Relaxed structures from a DFT study of interstitial H near the interface of amorphous HfO2 on amorphous InGaZnO4

They can include metastable forms and reference structures, such as a clean host or a free molecule. Learned potentials proposed many of the starting structures, and made any amorphous part.

A periodic cell (Ga40HHf80In40O320Zn40, net moment 1 μB), relaxed in HSE06:
521
Lattice="11 11 0 -11 11 0 0 0 26.3517" pbc="T T T"
O -4.944 8.417 0.115
O 6.059 8.414 0.104
O -3.115 12.066 0.06
O 7.891 12.063 0.058
In -9.283 9.325 0.244
In 1.719 9.322 0.243
O 4.375 5.729 0.422
O 4.367 16.733 0.431
O -5.817 11.096 0.477
O 5.181 11.095 0.477
Ga 0.875 4.335 0.715
O -7.568 8.287 0.663
O 3.434 8.284 0.658
Ga 0.874 15.338 0.719
In -1.446 2.141 0.895
O -0.602 5.61 0.879
In -1.454 13.15 0.893
O -0.602 16.616 0.884
Zn -5.768 13.034 1.003
Zn 5.227 13.032 1.006
O 0.195 7.975 1.123
O 0.191 18.982 1.124
O -3.33 9.792 1.517
O 7.666 9.789 1.513
Zn -4.029 7.483 1.589
Zn 6.973 7.49 1.587
O -3.811 5.417 1.682
O -3.811 16.423 1.681
In -6.158 9.57 1.809
In 4.839 9.569 1.809
In -1.295 9.534 1.866
O -10.256 10.301 1.858
O 0.741 10.298 1.856
In -9.112 12.042 1.912
In 1.882 12.041 1.914
In -1.297 20.541 1.868
O 0.773 2.847 1.991
O 1.85 5.374 1.974
O 0.776 13.851 1.996
O 1.847 16.377 1.98
Zn -3.727 11.602 2.063
Zn 7.269 11.599 2.059
Ga -1.994 5.511 2.214
In 3.637 6.61 2.181
O -7.352 13.155 2.204
O 3.645 13.151 2.207
Ga -1.996 16.517 2.218
In 3.633 17.612 2.193
O -2.223 7.446 2.314
O -2.224 18.45 2.316
O -4.395 13.426 2.377
O 6.606 13.422 2.377
Ga 0.651 6.767 2.46
Ga 0.647 17.771 2.461
O -1.759 3.671 2.626
O -1.759 14.678 2.628
O -1.751 11.902 2.669
O 9.251 11.891 2.665
O -5.65 7.753 2.776
O 5.349 7.753 2.772
O -7.792 10.448 2.819
O 3.203 10.443 2.82
Zn 2.954 3.785 2.9
Zn 2.949 14.781 2.902
Zn -4.808 15.225 2.907
Zn 6.192 15.221 2.913
O 1.984 7.829 3.109
O 1.98 18.833 3.111
O -5.141 10.846 3.393
O 5.856 10.844 3.394
O 4.502 4.907 3.466
O 4.499 15.9 3.467
O -0.535 5.928 3.628
Ga -9.361 9.623 3.568
Ga 1.634 9.617 3.57
O -0.537 16.934 3.633
Zn -6.757 11.934 3.706
Zn 4.237 11.928 3.708
In 0.104 3.85 3.787
Zn -2.844 13.461 3.836
Zn 8.153 13.457 3.835
In 0.103 14.855 3.789
O -0.712 9.296 3.925
O -0.718 20.299 3.928
O -9.781 11.609 4.098
O 1.217 11.607 4.098
O -3.348 5.992 4.538
In -1.895 7.598 4.515
O -3.35 16.992 4.534
In -1.899 18.602 4.517
O 1.992 4.021 4.583
In -0.811 11.373 4.592
In 10.189 11.373 4.593
O 1.99 15.021 4.588
In -5.214 7.188 4.741
In 5.781 7.185 4.737
Ga -4.16 10.378 4.847
Ga 6.836 10.379 4.849
O 3.678 17.853 4.948
O 3.676 6.854 4.957
O -3.724 8.647 4.982
O 7.269 8.646 4.985
O -4.215 14.275 5.04
O 6.782 14.278 5.036
O -0.791 2.645 5.191
O -2.824 11.661 5.244
O 8.173 11.665 5.241
O -0.792 13.647 5.191
O -8.941 9.44 5.424
O 2.055 9.437 5.427
O -7.255 12.696 5.398
O 3.742 12.693 5.399
In 3.623 4.857 5.545
In 3.624 15.857 5.545
Ga -3.749 4.82 5.897
Ga -3.749 15.821 5.895
Ga -8.002 8.034 6.13
Ga 2.996 8.034 6.138
In -8.983 11.62 6.086
In 2.013 11.62 6.087
Zn -5.563 13.158 6.062
Zn 5.434 13.159 6.06
O -5.37 5.623 6.308
O -5.025 11.084 6.328
O 5.973 11.087 6.331
O -5.37 16.623 6.307
O -1.093 7.5 6.46
O -0.046 10.745 6.497
O -1.095 18.501 6.462
O -0.044 21.743 6.495
O -6.258 8.483 6.728
O 4.739 8.487 6.734
Zn 0.371 8.795 6.76
Zn 0.374 19.794 6.757
Ga -0.368 3.05 6.94
Ga -0.37 14.05 6.939
Ga -3.268 11.969 7.09
Ga 7.731 11.976 7.089
O 0.059 4.763 7.433
O -2.683 4.9 7.403
O 1.804 7.436 7.382
O 0.06 15.762 7.434
O -2.679 15.899 7.399
O 1.808 18.433 7.373
Ga -6.131 10.154 7.474
Ga 4.864 10.158 7.477
O 0.996 1.921 7.595
O 3.283 4.521 7.561
Ga -1.247 6.093 7.587
O 0.992 12.922 7.599
O 3.285 15.522 7.561
Ga -1.246 17.093 7.585
Zn -5.457 6.974 7.73
Zn 5.543 6.974 7.729
O -7.874 10.715 7.7
O 3.122 10.722 7.703
O -4.531 13.24 7.707
O 6.466 13.249 7.705
O -1.811 2.171 7.764
O -1.811 13.17 7.767
Zn 1.731 5.616 8.089
O -2.554 10.593 8.082
O 8.444 10.598 8.079
Zn 1.733 16.617 8.085
In -0.618 11.385 8.434
In 10.385 11.383 8.429
O -3.832 7.298 8.703
O 7.167 7.299 8.703
O 0.577 9.536 8.841
O 0.584 20.532 8.835
In -3.207 3.463 8.925
In -3.206 14.46 8.918
O -5.263 10.419 9.043
O 5.732 10.425 9.045
Zn 2.022 2.268 9.159
Ga 4.195 4.548 9.247
Zn 2.009 13.277 9.164
O 4.49 6.449 9.259
O -0.773 6.671 9.332
In -3.46 9.206 9.28
In 7.539 9.207 9.273
Ga -8.639 10.006 9.254
Ga 2.353 10.012 9.254
Ga 4.192 15.547 9.25
O 4.493 17.447 9.26
O -0.772 17.666 9.332
Zn -5.507 12.4 9.458
Zn 5.488 12.407 9.452
O -7.074 13.7 9.55
O 3.915 13.703 9.554
O -7.388 8.913 10.018
O 3.608 8.92 10.009
O -4.901 15.502 9.97
O 6.092 15.493 9.995
O 2.379 5.408 10.101
Ga -0.119 8.329 10.069
O 2.382 16.407 10.105
Ga -0.117 19.327 10.062
O -8.861 11.478 10.274
O 2.126 11.484 10.278
O -3.834 12.977 10.294
O 7.165 12.971 10.286
O -0.912 0.91 10.387
O -0.924 11.906 10.396
Ga 3.135 7.148 10.537
Ga 3.14 18.143 10.544
O -2.013 3.97 10.614
In -4.692 6.608 10.554
In 6.303 6.614 10.556
O -1.742 9.02 10.606
O -2.041 14.978 10.637
O -1.738 20.024 10.591
Ga -1.4 5.696 10.788
Ga -1.411 16.703 10.791
O 1.346 2.764 10.94
O 1.327 13.774 10.944
O 1.371 7.901 11.074
O -4.539 8.781 11.09
O 6.46 8.79 11.086
Ga -6.105 9.847 11.112
Ga 4.894 9.857 11.098
O 1.37 18.896 11.071
O -5.99 11.674 11.296
O 5.007 11.686 11.293
In -2.68 11.705 11.386
In 8.329 11.702 11.37
Ga 1.685 4.42 11.622
O -2.846 6.444 11.619
Zn -10.363 11.615 11.555
Zn 0.627 11.609 11.56
In -7.632 12.862 11.571
In 3.357 12.86 11.572
Ga 1.682 15.428 11.625
O -2.848 17.464 11.617
Zn -4.191 14.427 11.669
Zn 6.773 14.379 11.695
O -0.019 5.217 11.901
O -6.476 6.737 11.868
O 4.513 6.759 11.865
O -0.028 16.222 11.904
O 3.463 3.935 12.156
O 3.448 14.928 12.173
In -1.144 3.258 12.479
In -2.424 8.463 12.544
In -1.115 14.27 12.485
In -2.424 19.47 12.53
O 0.27 9.948 12.57
O 0.273 20.952 12.562
O -6.767 9.427 12.799
O 4.227 9.442 12.785
Ga 4.422 5.255 12.891
O -3.069 13.21 12.907
O 7.924 13.192 12.893
Ga 4.441 16.233 12.891
Ga 1.041 8.323 12.961
O -2.959 10.531 13.016
O 8.075 10.527 13
Ga 1.033 19.327 12.957
O 6.165 15.543 13.148
O -4.827 15.618 13.093
O -0.245 1.567 13.181
O -0.242 12.566 13.19
O -8.387 12.031 13.311
O 2.614 12.03 13.316
O 2.006 6.694 13.448
O -0.622 7.487 13.356
O 1.99 17.7 13.448
O -0.631 18.494 13.363
Zn -5.469 8.295 13.518
Zn 5.522 8.299 13.493
O 1.134 3.916 13.591
O 1.109 14.917 13.597
Zn -3.259 5.812 13.721
O -3.768 7.656 13.842
O 7.229 7.688 13.844
Zn -3.252 16.857 13.764
Zn 10.266 10.729 13.949
O -1.624 4.622 13.991
Zn -0.713 10.728 13.969
O -1.639 15.636 14.006
Hf 0.217 5.732 14.129
Zn -7.75 10.342 14.141
Zn 3.252 10.335 14.145
Hf 0.212 16.744 14.141
H -3.588 14.435 14.296
Hf 1.404 2.123 14.466
Hf 1.412 13.125 14.473
Hf -3.596 11.955 14.65
Hf 7.412 11.983 14.621
O 4.273 5.507 14.726
O 1.844 8.852 14.737
O 4.246 16.527 14.719
O 1.838 19.861 14.735
O -5.404 13.227 15.072
O 5.644 13.271 15.075
Hf 2.991 7.135 15.265
O -6.286 8.21 15.341
O 4.709 8.217 15.319
Hf 2.98 18.153 15.264
O -2.035 10.888 15.386
O 8.949 10.894 15.378
Hf -5.282 15.226 15.375
Hf 5.659 15.248 15.404
O -10.351 11.318 15.509
O 0.663 11.316 15.515
O -3.662 5.197 15.669
O -4.905 10.816 15.733
O 6.08 10.842 15.716
O 8.419 13.362 15.719
O 1.642 5.67 15.82
O -2.577 13.34 15.774
O 2.862 13.623 15.845
O -3.669 16.308 15.775
O 1.637 16.682 15.822
O 0.066 2.792 15.932
O -0.801 6.011 15.914
O -8.165 13.599 15.858
O 0.079 13.785 15.941
O -0.803 17.017 15.931
O -7.667 10.741 16.051
O 3.339 10.748 16.052
Hf -1.818 4.271 16.194
Hf -1.816 15.279 16.219
Hf -6.503 12.267 16.539
Hf 4.521 12.266 16.525
Hf -1.017 1.154 16.571
Hf -0.999 12.148 16.59
Hf -9.687 9.744 16.714
Hf 1.317 9.732 16.716
Hf -5.154 9.029 16.794
Hf 5.842 9.042 16.77
O -3.482 8.032 16.947
O 7.522 8.07 16.927
O 2.408 7.856 17.132
O -0.189 8.254 17.133
O 2.404 18.863 17.135
O -0.187 19.262 17.138
O -5.606 15.23 17.305
O 5.387 15.283 17.34
Hf 0.599 6.405 17.441
Hf 1.754 3.343 17.489
Hf 1.762 14.347 17.486
Hf 0.605 17.415 17.453
O -0.119 4.338 17.654
O -0.117 15.334 17.656
O -0.511 10.592 17.818
O 10.481 10.605 17.811
O -5.903 7.403 17.924
O 5.105 7.405 17.896
O -2.691 4.619 17.96
O -5.158 12.455 18.043
O 5.847 12.468 18.04
O -2.68 15.581 17.986
Hf -1.952 8.743 18.143
Hf -4.239 17.095 18.103
Hf -1.954 19.754 18.136
Hf -4.25 6.105 18.168
O -1.67 1.974 18.3
O -1.657 12.952 18.323
O -7.535 13.278 18.265
O 3.472 13.28 18.258
O -8.743 10.264 18.352
O 2.264 10.257 18.351
O 2.102 5.144 18.549
O -5.899 9.913 18.526
O 5.108 9.917 18.514
O -3.038 10.386 18.56
O 7.967 10.404 18.562
O 2.105 16.144 18.55
O 1.026 1.979 18.672
O 1.037 12.978 18.664
Hf -7.456 8.498 19.019
Hf 3.556 8.495 19.008
Hf -5.774 14.209 19.142
O -2.871 7.182 19.216
Hf 5.217 14.208 19.155
O -2.862 18.163 19.176
Hf -1.172 3.766 19.303
O -0.41 6.136 19.322
Hf -1.16 14.745 19.313
O -0.404 17.125 19.325
Hf 9.677 11.408 19.642
O -5.157 5.281 19.708
O 1.676 7.767 19.686
Hf -4.689 11.247 19.747
Hf 6.317 11.249 19.744
Hf -1.32 11.384 19.658
Hf -8.444 11.836 19.689
Hf 2.564 11.834 19.683
O -5.153 16.269 19.658
O 1.667 18.764 19.685
O -1.009 8.979 19.97
O -1.017 19.965 19.968
O -4.162 13.487 20.171
O 6.838 13.498 20.172
Hf 1.379 5.765 20.368
O -6.447 12.263 20.373
O 4.559 12.268 20.368
Hf 1.38 16.76 20.375
O -2.362 4.764 20.54
O 4.272 7.586 20.649
O -8.006 9.915 20.615
O 3.006 9.913 20.611
O -10.474 11.165 20.615
O 0.54 11.162 20.615
O -2.344 15.749 20.553
O 0.418 4.035 20.723
O -6.741 7.588 20.663
O 0.434 15.021 20.725
O -1.291 2.189 20.752
O -1.282 13.171 20.768
O -6.819 14.823 20.786
O 4.174 14.822 20.797
Hf -1.74 6.67 20.92
O -2.895 11.158 20.922
O 8.112 11.167 20.92
Hf -1.744 17.668 20.903
Hf 0.813 9.116 21.032
Hf 0.797 20.116 21.035
O -5.012 9.914 21.446
O 5.994 9.917 21.435
O -8.728 12.999 21.385
O 2.282 12.989 21.385
Hf 4.675 5.712 21.575
Hf 4.671 16.714 21.598
Hf -3.479 3.546 21.74
O 0.168 7.027 21.743
Hf -3.484 14.54 21.736
O 0.162 18.02 21.742
Hf 0.383 2.234 21.871
O -3.077 7.822 21.871
Hf 0.394 13.225 21.876
O -3.082 18.822 21.852
O 2.55 5.926 21.975
O 2.545 16.923 21.986
Hf 4.195 9.22 22.248
O -4.489 5.21 22.29
Hf -6.813 9.219 22.252
Hf -6.875 13.326 22.316
Hf 4.128 13.325 22.323
O -4.487 16.215 22.267
Hf -3.099 9.772 22.395
Hf 7.909 9.77 22.383
O 2.088 8.68 22.598
O -0.929 9.557 22.575
O 2.078 19.681 22.6
O -0.924 20.551 22.572
O -6.966 11.221 22.843
O 4.045 11.22 22.842
O -2.047 5.633 22.858
O -4.844 13.423 22.885
O 6.162 13.424 22.886
O -2.048 16.641 22.863
O -5.909 7.384 23.091
O 5.094 7.386 23.083
O -2.289 2.895 23.243
O 4.15 4.282 23.203
O -2.302 13.902 23.249
O 4.149 15.28 23.214
Hf 1.542 6.956 23.44
Hf 1.535 17.957 23.444
O 0.604 0.817 23.453
O 0.399 3.388 23.524
O 0.611 11.812 23.459
O 0.394 14.383 23.527
Hf -3.75 6.725 23.563
Hf -3.749 17.726 23.553
O -2.491 11.113 24.018
O 8.511 11.114 24.011
O -3.75 8.763 24.116
O 7.259 8.764 24.105
Hf -1.309 4.417 24.338
O -7.743 13.111 24.296
O 3.254 13.105 24.296
Hf -1.312 15.418 24.339
Hf -0.602 10.415 24.372
Hf 10.399 10.415 24.37
O -7.03 9.266 24.5
O 3.973 9.264 24.497
O 0.101 6.021 24.585
O -4.881 11.313 24.582
O 6.12 11.314 24.585
Hf -3.69 12.995 24.576
Hf 7.321 12.988 24.57
O 0.097 17.021 24.59
O 2.963 6.339 24.689
O 2.959 17.345 24.694
O -5.106 5.851 24.894
O 0.623 8.633 24.892
Hf -6.877 11.237 24.869
Hf 4.123 11.235 24.87
O -5.104 16.846 24.879
O 0.62 19.633 24.894
Hf 1.2 2.062 24.999
Hf 1.198 13.062 25.005
Hf 3.995 4.359 25.165
Hf 3.993 15.364 25.176
O -2.498 6.355 25.251
Hf -6.418 7.428 25.317
Hf 4.586 7.424 25.308
O -2.504 17.356 25.255
O -2.771 3.609 25.581
O -2.767 14.609 25.593
O -5.443 14.083 25.74
O 5.552 14.088 25.749
Hf -3.717 10.027 25.785
Hf 7.284 10.024 25.78
O -0.203 0.803 25.918
O -0.266 3.336 25.934
Hf -0.835 7.275 25.852
O -1.692 9.244 25.886
O -0.208 11.809 25.921
O -0.265 14.342 25.938
Hf -0.84 18.276 25.854
O -1.694 20.246 25.883
O 2.252 3.695 25.995
O 2.252 14.694 26
O -8.622 11.377 26.118
O 2.376 11.374 26.12
Zn -4.161 4.805 26.24
Zn -4.155 15.819 26.234
